Relaxed structures from a DFT study of CF2O adsorbed on Cu(111)

They can include metastable forms and reference structures, such as a clean host or a free molecule. Learned potentials proposed many of the starting structures, and made any amorphous part.

A slab (CCu64F2O), relaxed in rev-vdW-DF2 with the first 32 atoms held:
68
Lattice="10.2041 0 0 -5.102 8.837 0 0 0 22.5" pbc="T T F"
Cu 1.276 0.736 6
Cu 3.826 0.736 6
Cu 6.378 0.736 6
Cu 8.929 0.736 6
Cu 0 2.946 6
Cu 2.551 2.946 6
Cu 5.102 2.946 6
Cu 7.653 2.946 6
Cu -1.276 5.155 6
Cu 1.275 5.155 6
Cu 3.826 5.155 6
Cu 6.378 5.155 6
Cu -2.551 7.364 6
Cu 0 7.364 6
Cu 2.551 7.364 6
Cu 5.102 7.364 6
Cu 0 0 8.083
Cu 2.551 0 8.083
Cu 5.102 0 8.083
Cu 7.653 0 8.083
Cu -1.276 2.209 8.083
Cu 1.275 2.209 8.083
Cu 3.826 2.209 8.083
Cu 6.378 2.209 8.083
Cu -2.551 4.418 8.083
Cu 0 4.418 8.083
Cu 2.551 4.418 8.083
Cu 5.102 4.418 8.083
Cu -3.827 6.628 8.083
Cu -1.276 6.628 8.083
Cu 1.276 6.628 8.083
Cu 3.826 6.628 8.083
Cu 2.518 1.491 10.149
Cu 5.069 1.49 10.148
Cu 3.793 3.701 10.148
Cu 6.346 3.7 10.146
Cu -2.583 5.911 10.148
Cu -0.033 5.911 10.15
Cu 5.068 5.911 10.148
Cu -3.859 8.12 10.149
Cu -1.309 8.12 10.149
Cu 1.242 8.12 10.15
Cu -0.033 1.492 10.15
Cu 7.62 1.492 10.15
Cu -1.309 3.701 10.15
Cu 1.242 3.701 10.15
Cu 2.518 5.91 10.151
Cu 3.793 8.12 10.15
Cu 1.236 0.759 12.21
Cu 3.787 0.76 12.21
Cu 6.337 0.76 12.21
Cu 8.889 0.76 12.21
Cu -0.041 2.968 12.21
Cu 2.512 2.968 12.208
Cu 5.064 2.968 12.202
Cu 7.612 2.969 12.211
Cu -1.316 5.178 12.21
Cu 1.234 5.178 12.209
Cu 3.787 5.178 12.209
Cu 6.339 5.177 12.203
Cu -2.591 7.387 12.21
Cu -0.041 7.388 12.21
Cu 2.51 7.389 12.209
Cu 5.063 7.387 12.209
O 3.773 5.186 15.391
C 4.764 4.571 15.579
F 4.856 3.252 15.703
F 5.987 5.076 15.706

A slab (CCu64F2O), relaxed in rev-vdW-DF2 with the first 32 atoms held:
68
Lattice="10.2041 0 0 -5.102 8.837 0 0 0 22.5" pbc="T T F"
Cu 1.276 0.736 6
Cu 3.826 0.736 6
Cu 6.378 0.736 6
Cu 8.929 0.736 6
Cu 0 2.946 6
Cu 2.551 2.946 6
Cu 5.102 2.946 6
Cu 7.653 2.946 6
Cu -1.276 5.155 6
Cu 1.275 5.155 6
Cu 3.826 5.155 6
Cu 6.378 5.155 6
Cu -2.551 7.364 6
Cu 0 7.364 6
Cu 2.551 7.364 6
Cu 5.102 7.364 6
Cu 0 0 8.083
Cu 2.551 0 8.083
Cu 5.102 0 8.083
Cu 7.653 0 8.083
Cu -1.276 2.209 8.083
Cu 1.275 2.209 8.083
Cu 3.826 2.209 8.083
Cu 6.378 2.209 8.083
Cu -2.551 4.418 8.083
Cu 0 4.418 8.083
Cu 2.551 4.418 8.083
Cu 5.102 4.418 8.083
Cu -3.827 6.628 8.083
Cu -1.276 6.628 8.083
Cu 1.276 6.628 8.083
Cu 3.826 6.628 8.083
Cu -0.033 1.492 10.15
Cu 5.069 1.49 10.147
Cu 7.62 1.49 10.147
Cu -1.307 3.701 10.148
Cu 1.243 3.701 10.15
Cu 3.793 3.701 10.148
Cu 6.345 3.702 10.147
Cu -0.033 5.91 10.149
Cu 2.518 5.91 10.15
Cu -1.308 8.119 10.149
Cu 1.243 8.119 10.15
Cu 3.793 8.119 10.149
Cu 2.518 1.492 10.15
Cu -2.584 5.91 10.151
Cu 5.069 5.91 10.151
Cu -3.859 8.119 10.15
Cu 1.236 0.76 12.21
Cu 3.788 0.759 12.21
Cu 6.338 0.76 12.21
Cu 8.888 0.759 12.21
Cu -0.04 2.968 12.21
Cu 2.512 2.968 12.21
Cu 5.062 2.966 12.202
Cu 7.613 2.966 12.201
Cu -1.314 5.176 12.209
Cu 1.236 5.177 12.21
Cu 3.786 5.176 12.209
Cu 6.338 5.176 12.21
Cu -2.59 7.388 12.209
Cu -0.039 7.387 12.21
Cu 2.511 7.387 12.21
Cu 5.062 7.388 12.209
O 6.364 5.118 15.381
C 6.356 3.952 15.574
F 5.278 3.186 15.7
F 7.424 3.172 15.705

A slab (CCu64F2O), relaxed in rev-vdW-DF2 with the first 32 atoms held:
68
Lattice="10.2041 0 0 -5.102 8.837 0 0 0 22.5" pbc="T T F"
Cu 1.276 0.736 6
Cu 3.826 0.736 6
Cu 6.378 0.736 6
Cu 8.929 0.736 6
Cu 0 2.946 6
Cu 2.551 2.946 6
Cu 5.102 2.946 6
Cu 7.653 2.946 6
Cu -1.276 5.155 6
Cu 1.275 5.155 6
Cu 3.826 5.155 6
Cu 6.378 5.155 6
Cu -2.551 7.364 6
Cu 0 7.364 6
Cu 2.551 7.364 6
Cu 5.102 7.364 6
Cu 0 0 8.083
Cu 2.551 0 8.083
Cu 5.102 0 8.083
Cu 7.653 0 8.083
Cu -1.276 2.209 8.083
Cu 1.275 2.209 8.083
Cu 3.826 2.209 8.083
Cu 6.378 2.209 8.083
Cu -2.551 4.418 8.083
Cu 0 4.418 8.083
Cu 2.551 4.418 8.083
Cu 5.102 4.418 8.083
Cu -3.827 6.628 8.083
Cu -1.276 6.628 8.083
Cu 1.276 6.628 8.083
Cu 3.826 6.628 8.083
Cu -0.033 1.491 10.147
Cu -1.309 3.701 10.147
Cu 1.244 3.702 10.147
Cu 3.793 3.701 10.149
Cu -2.585 5.911 10.149
Cu -0.032 5.911 10.148
Cu 2.518 5.91 10.15
Cu 5.068 5.91 10.15
Cu -3.86 8.12 10.15
Cu 1.242 8.119 10.149
Cu 3.793 8.119 10.149
Cu 2.518 1.492 10.15
Cu 5.069 1.492 10.15
Cu 7.62 1.491 10.15
Cu 6.344 3.701 10.15
Cu -1.309 8.119 10.15
Cu 1.235 0.759 12.21
Cu 3.786 0.759 12.21
Cu 6.337 0.758 12.209
Cu 8.89 0.759 12.209
Cu -0.039 2.969 12.202
Cu 2.51 2.969 12.21
Cu 5.06 2.968 12.208
Cu 7.614 2.969 12.208
Cu -1.314 5.178 12.204
Cu 1.235 5.177 12.211
Cu 3.786 5.178 12.21
Cu 6.338 5.179 12.209
Cu -2.591 7.387 12.21
Cu -0.04 7.386 12.21
Cu 2.511 7.387 12.21
Cu 5.062 7.387 12.21
O 7.516 3.029 15.382
C -1.59 3.414 15.582
F -0.505 2.658 15.71
F -1.218 4.682 15.72

A slab (CCu64F2O), relaxed in rev-vdW-DF2 with the first 32 atoms held:
68
Lattice="10.2041 0 0 -5.102 8.837 0 0 0 22.5" pbc="T T F"
Cu 1.276 0.736 6
Cu 3.826 0.736 6
Cu 6.378 0.736 6
Cu 8.929 0.736 6
Cu 0 2.946 6
Cu 2.551 2.946 6
Cu 5.102 2.946 6
Cu 7.653 2.946 6
Cu -1.276 5.155 6
Cu 1.275 5.155 6
Cu 3.826 5.155 6
Cu 6.378 5.155 6
Cu -2.551 7.364 6
Cu 0 7.364 6
Cu 2.551 7.364 6
Cu 5.102 7.364 6
Cu 0 0 8.083
Cu 2.551 0 8.083
Cu 5.102 0 8.083
Cu 7.653 0 8.083
Cu -1.276 2.209 8.083
Cu 1.275 2.209 8.083
Cu 3.826 2.209 8.083
Cu 6.378 2.209 8.083
Cu -2.551 4.418 8.083
Cu 0 4.418 8.083
Cu 2.551 4.418 8.083
Cu 5.102 4.418 8.083
Cu -3.827 6.628 8.083
Cu -1.276 6.628 8.083
Cu 1.276 6.628 8.083
Cu 3.826 6.628 8.083
Cu -0.034 1.491 10.147
Cu 7.62 1.492 10.15
Cu -1.31 3.702 10.147
Cu 1.243 3.701 10.147
Cu 6.345 3.701 10.149
Cu -0.034 5.911 10.148
Cu 2.518 5.911 10.149
Cu -3.86 8.119 10.15
Cu -1.309 8.119 10.149
Cu 1.242 8.119 10.15
Cu 3.793 8.12 10.15
Cu 2.518 1.492 10.15
Cu 5.069 1.492 10.15
Cu 3.794 3.701 10.151
Cu -2.584 5.91 10.15
Cu 5.069 5.911 10.15
Cu 1.234 0.759 12.208
Cu 3.787 0.758 12.209
Cu 6.339 0.759 12.21
Cu 8.889 0.76 12.211
Cu -0.041 2.969 12.2
Cu 2.51 2.969 12.208
Cu 5.064 2.969 12.208
Cu 7.614 2.969 12.21
Cu -1.314 5.177 12.211
Cu 1.234 5.178 12.204
Cu 3.786 5.179 12.209
Cu 6.338 5.178 12.21
Cu -2.591 7.387 12.21
Cu -0.04 7.386 12.21
Cu 2.511 7.387 12.21
Cu 5.062 7.387 12.211
O 2.536 2.957 15.39
C 1.455 3.393 15.581
F 0.338 2.685 15.713
F 1.137 4.677 15.702

A slab (CCu64F2O), relaxed in rev-vdW-DF2 with the first 32 atoms held:
68
Lattice="10.2041 0 0 -5.102 8.837 0 0 0 22.5" pbc="T T F"
Cu 1.276 0.736 6
Cu 3.826 0.736 6
Cu 6.378 0.736 6
Cu 8.929 0.736 6
Cu 0 2.946 6
Cu 2.551 2.946 6
Cu 5.102 2.946 6
Cu 7.653 2.946 6
Cu -1.276 5.155 6
Cu 1.275 5.155 6
Cu 3.826 5.155 6
Cu 6.378 5.155 6
Cu -2.551 7.364 6
Cu 0 7.364 6
Cu 2.551 7.364 6
Cu 5.102 7.364 6
Cu 0 0 8.083
Cu 2.551 0 8.083
Cu 5.102 0 8.083
Cu 7.653 0 8.083
Cu -1.276 2.209 8.083
Cu 1.275 2.209 8.083
Cu 3.826 2.209 8.083
Cu 6.378 2.209 8.083
Cu -2.551 4.418 8.083
Cu 0 4.418 8.083
Cu 2.551 4.418 8.083
Cu 5.102 4.418 8.083
Cu -3.827 6.628 8.083
Cu -1.276 6.628 8.083
Cu 1.276 6.628 8.083
Cu 3.826 6.628 8.083
Cu -0.032 1.485 10.148
Cu 2.524 1.483 10.139
Cu 7.62 1.49 10.148
Cu -1.311 3.7 10.145
Cu 1.243 3.699 10.138
Cu -2.586 5.906 10.14
Cu -0.03 5.912 10.141
Cu -3.852 8.11 10.147
Cu -1.301 8.111 10.138
Cu 1.246 8.117 10.137
Cu 3.798 8.109 10.148
Cu 5.07 1.513 10.177
Cu 3.803 3.7 10.17
Cu 6.338 3.707 10.168
Cu 2.545 5.893 10.177
Cu 5.078 5.893 10.171
Cu 1.228 0.748 12.208
Cu 3.776 0.733 12.199
Cu 6.345 0.743 12.204
Cu 8.887 0.751 12.209
Cu 2.456 2.926 12.166
Cu -0.047 2.959 12.208
Cu 7.634 2.951 12.191
Cu -1.285 5.178 12.202
Cu 1.218 5.17 12.199
Cu 6.435 5.226 12.246
Cu -2.568 7.403 12.203
Cu -0.032 7.386 12.205
Cu 2.506 7.389 12.205
Cu 5.069 7.404 12.192
Cu 5.035 2.908 12.27
Cu 3.741 5.179 12.273
O 4.674 4.192 13.86
C 5.798 4.853 14.106
F 6.69 4.101 14.85
F 5.575 5.994 14.856
